Relaxed structures from a DFT study of AlCl adsorbed on W(110)

They can include metastable forms and reference structures, such as a clean host or a free molecule. Learned potentials proposed many of the starting structures, and made any amorphous part.

A slab (AlClW64), relaxed in rev-vdW-DF2 with the first 32 atoms held:
66
Lattice="10.9878 0 0 -3.6626 10.3594 0 0 0 25" pbc="T T F"
W 0 0 6
W 2.747 0 6
W 5.494 0 6
W 8.241 0 6
W -0.916 2.59 6
W 1.831 2.59 6
W 4.578 2.59 6
W 7.325 2.59 6
W -1.831 5.18 6
W 0.916 5.18 6
W 3.663 5.18 6
W 6.41 5.18 6
W -2.747 7.769 6
W 0 7.769 6
W 2.747 7.769 6
W 5.494 7.769 6
W 0.916 1.295 8.243
W 3.663 1.295 8.243
W 6.41 1.295 8.243
W 9.156 1.295 8.243
W 0 3.885 8.243
W 2.747 3.885 8.243
W 5.494 3.885 8.243
W 8.241 3.885 8.243
W -0.916 6.475 8.243
W 1.831 6.475 8.243
W 4.578 6.475 8.243
W 7.325 6.475 8.243
W -1.831 9.064 8.243
W 0.916 9.064 8.243
W 3.663 9.064 8.243
W 6.41 9.064 8.243
W 2.738 0.007 10.496
W 5.488 0.001 10.489
W -0.915 2.59 10.486
W 1.836 2.591 10.49
W 4.578 2.59 10.491
W 7.321 2.589 10.489
W -1.832 5.184 10.489
W 0.924 5.191 10.467
W 3.669 5.179 10.489
W 6.419 5.173 10.496
W -2.747 7.77 10.491
W -0.002 7.775 10.489
W 2.747 7.77 10.488
W 5.497 7.764 10.489
W 4.571 10.349 10.467
W -3.662 10.355 10.49
W 9.123 1.248 12.646
W 0.034 3.932 12.646
W 1.827 6.469 12.64
W 3.667 9.071 12.64
W 0.892 1.312 12.713
W 3.652 1.294 12.66
W 6.397 1.304 12.662
W 2.76 3.876 12.662
W 5.505 3.886 12.66
W 8.264 3.869 12.712
W -0.929 6.484 12.662
W 4.578 6.475 12.657
W 7.328 6.464 12.66
W -1.834 9.075 12.66
W 0.916 9.065 12.657
W 6.423 9.056 12.662
Al 10.067 2.594 14.701
Cl 10.054 2.599 16.809

A slab (AlClW64), relaxed in rev-vdW-DF2 with the first 32 atoms held:
66
Lattice="10.9878 0 0 -3.6626 10.3594 0 0 0 25" pbc="T T F"
W 0 0 6
W 2.747 0 6
W 5.494 0 6
W 8.241 0 6
W -0.916 2.59 6
W 1.831 2.59 6
W 4.578 2.59 6
W 7.325 2.59 6
W -1.831 5.18 6
W 0.916 5.18 6
W 3.663 5.18 6
W 6.41 5.18 6
W -2.747 7.769 6
W 0 7.769 6
W 2.747 7.769 6
W 5.494 7.769 6
W 0.916 1.295 8.243
W 3.663 1.295 8.243
W 6.41 1.295 8.243
W 9.156 1.295 8.243
W 0 3.885 8.243
W 2.747 3.885 8.243
W 5.494 3.885 8.243
W 8.241 3.885 8.243
W -0.916 6.475 8.243
W 1.831 6.475 8.243
W 4.578 6.475 8.243
W 7.325 6.475 8.243
W -1.831 9.064 8.243
W 0.916 9.064 8.243
W 3.663 9.064 8.243
W 6.41 9.064 8.243
W 0.002 0.003 10.49
W 2.755 0.012 10.467
W -0.917 2.592 10.486
W 1.826 2.596 10.491
W 4.58 2.592 10.493
W 7.327 2.583 10.489
W 0.907 5.184 10.489
W 3.655 5.18 10.488
W 6.405 5.173 10.488
W 9.148 5.185 10.494
W 0.001 7.772 10.49
W 2.749 7.769 10.486
W 5.502 7.764 10.494
W 8.237 7.764 10.485
W 1.838 10.356 10.491
W 4.585 10.353 10.489
W 3.661 1.294 12.646
W 5.475 3.859 12.639
W 8.245 3.851 12.646
W 4.544 6.468 12.645
W 0.905 1.314 12.656
W 6.411 1.284 12.658
W 9.158 1.288 12.657
W -0.008 3.901 12.663
W 2.735 3.883 12.658
W 7.288 6.423 12.711
W -0.911 6.492 12.677
W 1.824 6.475 12.658
W -1.806 9.102 12.674
W 0.937 9.061 12.655
W 3.679 9.062 12.663
W 6.424 9.075 12.676
Al -2.616 7.946 14.741
Cl 7.134 6.234 15.412

A slab (AlClW64), relaxed in rev-vdW-DF2 with the first 32 atoms held:
66
Lattice="10.9878 0 0 -3.6626 10.3594 0 0 0 25" pbc="T T F"
W 0 0 6
W 2.747 0 6
W 5.494 0 6
W 8.241 0 6
W -0.916 2.59 6
W 1.831 2.59 6
W 4.578 2.59 6
W 7.325 2.59 6
W -1.831 5.18 6
W 0.916 5.18 6
W 3.663 5.18 6
W 6.41 5.18 6
W -2.747 7.769 6
W 0 7.769 6
W 2.747 7.769 6
W 5.494 7.769 6
W 0.916 1.295 8.243
W 3.663 1.295 8.243
W 6.41 1.295 8.243
W 9.156 1.295 8.243
W 0 3.885 8.243
W 2.747 3.885 8.243
W 5.494 3.885 8.243
W 8.241 3.885 8.243
W -0.916 6.475 8.243
W 1.831 6.475 8.243
W 4.578 6.475 8.243
W 7.325 6.475 8.243
W -1.831 9.064 8.243
W 0.916 9.064 8.243
W 3.663 9.064 8.243
W 6.41 9.064 8.243
W 0.004 0.012 10.495
W 2.743 0.008 10.494
W 5.497 0 10.486
W 1.837 2.593 10.484
W 4.585 2.589 10.488
W 7.337 2.581 10.495
W 10.072 2.585 10.499
W -1.832 5.181 10.484
W 0.912 5.186 10.489
W 3.661 5.177 10.494
W 6.413 5.175 10.49
W -0.008 7.775 10.494
W 2.74 7.771 10.491
W 5.481 7.754 10.462
W 8.24 7.761 10.48
W 4.575 10.354 10.486
W 0.002 3.93 12.635
W 2.758 3.898 12.648
W 4.576 6.471 12.647
W 6.339 9.01 12.623
W 0.965 1.305 12.69
W 3.674 1.305 12.652
W 6.428 1.297 12.657
W 9.153 1.302 12.716
W 5.5 3.885 12.661
W 8.236 3.905 12.655
W -0.921 6.495 12.664
W 1.837 6.482 12.663
W 7.339 6.466 12.655
W -1.812 9.08 12.704
W 0.92 9.071 12.663
W 3.636 9.063 12.666
Al -3.425 9.803 14.767
Cl -0.374 1.774 14.901

A slab (AlClW64), relaxed in rev-vdW-DF2 with the first 32 atoms held:
66
Lattice="10.9878 0 0 -3.6626 10.3594 0 0 0 25" pbc="T T F"
W 0 0 6
W 2.747 0 6
W 5.494 0 6
W 8.241 0 6
W -0.916 2.59 6
W 1.831 2.59 6
W 4.578 2.59 6
W 7.325 2.59 6
W -1.831 5.18 6
W 0.916 5.18 6
W 3.663 5.18 6
W 6.41 5.18 6
W -2.747 7.769 6
W 0 7.769 6
W 2.747 7.769 6
W 5.494 7.769 6
W 0.916 1.295 8.243
W 3.663 1.295 8.243
W 6.41 1.295 8.243
W 9.156 1.295 8.243
W 0 3.885 8.243
W 2.747 3.885 8.243
W 5.494 3.885 8.243
W 8.241 3.885 8.243
W -0.916 6.475 8.243
W 1.831 6.475 8.243
W 4.578 6.475 8.243
W 7.325 6.475 8.243
W -1.831 9.064 8.243
W 0.916 9.064 8.243
W 3.663 9.064 8.243
W 6.41 9.064 8.243
W 2.748 -0.001 10.49
W 8.24 0 10.49
W 10.983 0.005 10.492
W 1.825 2.593 10.492
W 4.569 2.573 10.459
W 7.328 2.587 10.492
W 10.059 2.599 10.501
W -1.827 5.178 10.492
W 0.916 5.181 10.49
W 3.664 5.178 10.495
W 6.402 5.185 10.488
W -2.734 7.784 10.459
W 0.008 7.769 10.487
W 2.761 7.759 10.5
W 5.496 7.769 10.495
W 1.835 10.352 10.487
W 3.661 1.293 12.643
W 5.449 3.81 12.618
W 7.381 6.542 12.618
W -1.83 9.066 12.643
W 0.917 1.294 12.666
W 6.42 1.271 12.658
W 9.153 1.31 12.667
W -0.015 3.883 12.667
W 2.726 3.875 12.658
W 8.225 3.896 12.731
W -0.889 6.473 12.658
W 1.826 6.47 12.656
W 0.919 9.062 12.659
W 3.665 9.071 12.656
W 6.411 9.088 12.658
W 4.58 6.473 12.764
Al 6.357 5.217 14.622
Cl 4.631 6.437 15.443
